Relaxed crystal structures

Sr2CuGaO3S (P4/nmm), relaxed in HSE06:
{"group": "P4/nmm", "origin": 2, "cell": {"a": 3.862, "c": 15.766}, "sites": [["Sr", "2c", 0.25, 0.25, 0.1854], ["Sr", "2c", 0.25, 0.25, 0.4136], ["Cu", "2a", 0.75, 0.25, 0], ["Ga", "2c", 0.25, 0.25, 0.6878], ["O", "2c", 0.25, 0.25, 0.569], ["O", "4f", 0.75, 0.25, 0.2889], ["S", "2c", 0.25, 0.25, 0.9084]]}
